Relaxed structures: SrZnOTe

Biaxial strain was applied to SrZnOTe in the (10-10) plane. Positive strain is tensile. Indices refer to the conventional cell of the ordered crystal (P63mc). The atoms and the rest of the lattice relaxed, so that the only stress is the imposed one.

SrZnOTe (P63mc), -1.5% biaxial strain in the (10-10) plane, relaxed in r2SCAN:
{"group": "Cmc2_1", "cell": {"a": 4.122, "b": 7.326, "c": 12.187}, "sites": [["O", "4a", 0, 0.0031, 0.9551], ["Sr", "4a", 0, 0.3338, 0.0009], ["Te", "4a", 0, 0.3328, 0.7114], ["Zn", "4a", 0, 0.0031, 0.8003]]}

SrZnOTe (P63mc), -1.5% biaxial strain in the (10-10) plane, relaxed in PBEsol:
{"group": "Cmc2_1", "cell": {"a": 4.084, "b": 7.261, "c": 12.068}, "sites": [["O", "4a", 0, 0.0034, 0.9566], ["Sr", "4a", 0, 0.3339, 0.0005], ["Te", "4a", 0, 0.333, 0.7103], ["Zn", "4a", 0, 0.0034, 0.8003]]}

SrZnOTe (P63mc), -0.75% biaxial strain in the (10-10) plane, relaxed in r2SCAN:
{"group": "Cmc2_1", "cell": {"a": 4.153, "b": 7.286, "c": 12.28}, "sites": [["O", "4a", 0, 0.0015, 0.9545], ["Sr", "4a", 0, 0.3335, 0.0007], ["Te", "4a", 0, 0.333, 0.7119], ["Zn", "4a", 0, 0.0015, 0.8007]]}

SrZnOTe (P63mc), -0.75% biaxial strain in the (10-10) plane, relaxed in PBEsol:
{"group": "Cmc2_1", "cell": {"a": 4.115, "b": 7.221, "c": 12.16}, "sites": [["O", "4a", 0, 0.0016, 0.956], ["Sr", "4a", 0, 0.3336, 0.0003], ["Te", "4a", 0, 0.3331, 0.7108], ["Zn", "4a", 0, 0.0016, 0.8006]]}

SrZnOTe (P63mc), +0.75% biaxial strain in the (10-10) plane, relaxed in r2SCAN:
{"group": "Cmc2_1", "cell": {"a": 4.216, "b": 7.21, "c": 12.466}, "sites": [["O", "4a", 0, 0.0014, 0.0466], ["Sr", "4a", 0, 0.3333, 0.5], ["Te", "4a", 0, 0.3338, 0.7871], ["Zn", "4a", 0, 0.0013, 0.1986]]}

SrZnOTe (P63mc), +0.75% biaxial strain in the (10-10) plane, relaxed in PBEsol:
{"group": "Cmc2_1", "cell": {"a": 4.177, "b": 7.142, "c": 12.344}, "sites": [["O", "4a", 0, 0.0015, 0.0452], ["Sr", "4a", 0, 0.3333, 0.5004], ["Te", "4a", 0, 0.3337, 0.788], ["Zn", "4a", 0, 0.0014, 0.1987]]}

SrZnOTe (P63mc), +1.5% biaxial strain in the (10-10) plane, relaxed in r2SCAN:
{"group": "Cmc2_1", "cell": {"a": 4.247, "b": 7.173, "c": 12.559}, "sites": [["O", "4a", 0, 0.0026, 0.0471], ["Sr", "4a", 0, 0.3334, 0.5005], ["Te", "4a", 0, 0.3344, 0.7864], ["Zn", "4a", 0, 0.0024, 0.1983]]}

SrZnOTe (P63mc), +1.5% biaxial strain in the (10-10) plane, relaxed in PBEsol:
{"group": "Cmc2_1", "cell": {"a": 4.208, "b": 7.104, "c": 12.436}, "sites": [["O", "4a", 0, 0.0028, 0.0457], ["Sr", "4a", 0, 0.3334, 0.5008], ["Te", "4a", 0, 0.3343, 0.7874], ["Zn", "4a", 0, 0.0027, 0.1984]]}

SrZnOTe (P63mc), +1.5% biaxial strain in the (10-10) plane, other dimensions held, relaxed in r2SCAN:
{"group": "Cmc2_1", "cell": {"a": 4.247, "b": 7.248, "c": 12.559}, "sites": [["O", "4a", 0, 0.0013, 0.0471], ["Sr", "4a", 0, 0.3335, 0.5009], ["Te", "4a", 0, 0.3341, 0.786], ["Zn", "4a", 0, 0.0012, 0.1983]]}

SrZnOTe (P63mc), +1.5% biaxial strain in the (10-10) plane, other dimensions held, relaxed in PBEsol:
{"group": "Cmc2_1", "cell": {"a": 4.208, "b": 7.181, "c": 12.436}, "sites": [["O", "4a", 0, 0.0014, 0.0457], ["Sr", "4a", 0, 0.3335, 0.5013], ["Te", "4a", 0, 0.3341, 0.7869], ["Zn", "4a", 0, 0.0013, 0.1984]]}
